Relaxed structures from a DFT study of atomic N adsorbed on Al-terminated RuAl(100)

They can include metastable forms and reference structures, such as a clean host or a free molecule. Learned potentials proposed many of the starting structures, and made any amorphous part.

A slab (Al48NRu36), relaxed in rev-vdW-DF2 with the first 48 atoms held:
85
Lattice="10.7907 0 0 -4.1503 9.9606 0 0 0 22.5" pbc="T T F"
Al 0 0 6
Al 4.15 0.83 6
Al 8.3 1.66 6
Al 1.66 2.49 6
Al 5.81 3.32 6
Al -0.83 4.15 6
Al 3.32 4.98 6
Al 7.471 5.81 6
Al 0.83 6.64 6
Al 4.98 7.471 6
Al -1.66 8.3 6
Al 2.49 9.131 6
Ru 2.075 0.415 7.496
Ru 6.225 1.245 7.496
Ru -0.415 2.075 7.496
Ru 3.735 2.905 7.496
Ru 7.886 3.735 7.496
Ru 1.245 4.565 7.496
Ru 5.395 5.395 7.496
Ru -1.245 6.225 7.496
Ru 2.905 7.056 7.496
Ru 7.055 7.886 7.496
Ru 0.415 8.716 7.496
Ru 4.565 9.546 7.496
Al 0 0 8.993
Al 4.15 0.83 8.993
Al 8.3 1.66 8.993
Al 1.66 2.49 8.993
Al 5.81 3.32 8.993
Al -0.83 4.15 8.993
Al 3.32 4.98 8.993
Al 7.471 5.81 8.993
Al 0.83 6.64 8.993
Al 4.98 7.471 8.993
Al -1.66 8.3 8.993
Al 2.49 9.131 8.993
Ru 2.075 0.415 10.489
Ru 6.225 1.245 10.489
Ru -0.415 2.075 10.489
Ru 3.735 2.905 10.489
Ru 7.886 3.735 10.489
Ru 1.245 4.565 10.489
Ru 5.395 5.395 10.489
Ru -1.245 6.225 10.489
Ru 2.905 7.056 10.489
Ru 7.055 7.886 10.489
Ru 0.415 8.716 10.489
Ru 4.565 9.546 10.489
Al 0 0.021 11.995
Al 4.142 0.833 11.979
Al 8.309 1.658 11.979
Al 1.66 2.469 11.995
Al 5.805 3.327 11.979
Al -0.814 4.085 11.955
Al 3.34 4.989 11.995
Al 7.404 5.801 11.955
Al 0.896 6.65 11.955
Al 4.961 7.462 11.995
Al -1.677 8.365 11.955
Al 2.496 9.124 11.979
Ru -1.245 6.225 13.219
Ru 6.225 1.245 13.532
Ru 3.739 2.903 13.543
Ru 7.904 3.764 13.53
Ru 1.225 4.579 13.539
Ru 7.076 7.872 13.539
Ru 0.396 8.687 13.53
Ru 4.561 9.548 13.543
Ru 2.079 0.384 13.591
Ru -0.419 2.106 13.591
Ru 5.425 5.404 13.59
Ru 2.875 7.047 13.591
Al 4.155 0.807 14.804
Al 8.295 1.683 14.804
Al 1.662 2.499 14.811
Al 5.833 3.324 14.804
Al 3.313 4.975 14.811
Al 4.987 7.475 14.811
Al 2.467 9.126 14.804
Al 6.638 9.952 14.811
Al -0.867 4.334 14.875
Al 7.653 5.848 14.874
Al 0.647 6.604 14.875
Al -1.624 8.117 14.874
N -1.245 6.226 15.553

A slab (Al48NRu36), relaxed in rev-vdW-DF2 with the first 48 atoms held:
85
Lattice="10.7907 0 0 -4.1503 9.9606 0 0 0 22.5" pbc="T T F"
Al 0 0 6
Al 4.15 0.83 6
Al 8.3 1.66 6
Al 1.66 2.49 6
Al 5.81 3.32 6
Al -0.83 4.15 6
Al 3.32 4.98 6
Al 7.471 5.81 6
Al 0.83 6.64 6
Al 4.98 7.471 6
Al -1.66 8.3 6
Al 2.49 9.131 6
Ru 2.075 0.415 7.496
Ru 6.225 1.245 7.496
Ru -0.415 2.075 7.496
Ru 3.735 2.905 7.496
Ru 7.886 3.735 7.496
Ru 1.245 4.565 7.496
Ru 5.395 5.395 7.496
Ru -1.245 6.225 7.496
Ru 2.905 7.056 7.496
Ru 7.055 7.886 7.496
Ru 0.415 8.716 7.496
Ru 4.565 9.546 7.496
Al 0 0 8.993
Al 4.15 0.83 8.993
Al 8.3 1.66 8.993
Al 1.66 2.49 8.993
Al 5.81 3.32 8.993
Al -0.83 4.15 8.993
Al 3.32 4.98 8.993
Al 7.471 5.81 8.993
Al 0.83 6.64 8.993
Al 4.98 7.471 8.993
Al -1.66 8.3 8.993
Al 2.49 9.131 8.993
Ru 2.075 0.415 10.489
Ru 6.225 1.245 10.489
Ru -0.415 2.075 10.489
Ru 3.735 2.905 10.489
Ru 7.886 3.735 10.489
Ru 1.245 4.565 10.489
Ru 5.395 5.395 10.489
Ru -1.245 6.225 10.489
Ru 2.905 7.056 10.489
Ru 7.055 7.886 10.489
Ru 0.415 8.716 10.489
Ru 4.565 9.546 10.489
Al 4.148 0.831 11.956
Al 8.289 1.667 11.979
Al 1.638 2.478 11.965
Al 5.812 3.319 11.957
Al -0.835 4.127 11.964
Al 3.317 4.982 11.953
Al 7.469 5.812 11.956
Al 0.831 6.64 11.953
Al 4.983 7.496 11.965
Al -1.665 8.304 11.958
Al 2.51 9.144 11.964
Al -4.142 9.955 11.979
Ru 2.079 0.413 13.547
Ru 6.215 1.25 13.546
Ru 3.728 2.908 13.502
Ru 7.878 3.742 13.546
Ru 1.239 4.562 13.513
Ru 5.39 5.4 13.502
Ru -1.245 6.222 13.502
Ru 2.906 7.061 13.513
Ru 7.058 7.882 13.547
Ru 0.417 8.716 13.502
Ru -0.459 2.012 13.58
Ru 4.606 9.61 13.58
Al 4.147 0.832 14.778
Al 1.665 2.499 14.76
Al 5.764 3.351 14.779
Al -0.83 4.16 14.76
Al 3.318 4.982 14.775
Al 7.468 5.812 14.778
Al 0.827 6.643 14.776
Al 4.974 7.462 14.761
Al -1.618 8.272 14.78
Al 2.48 9.126 14.76
Al 8.084 1.803 14.977
Al -3.935 9.817 14.985
N 9.544 0.831 15.321
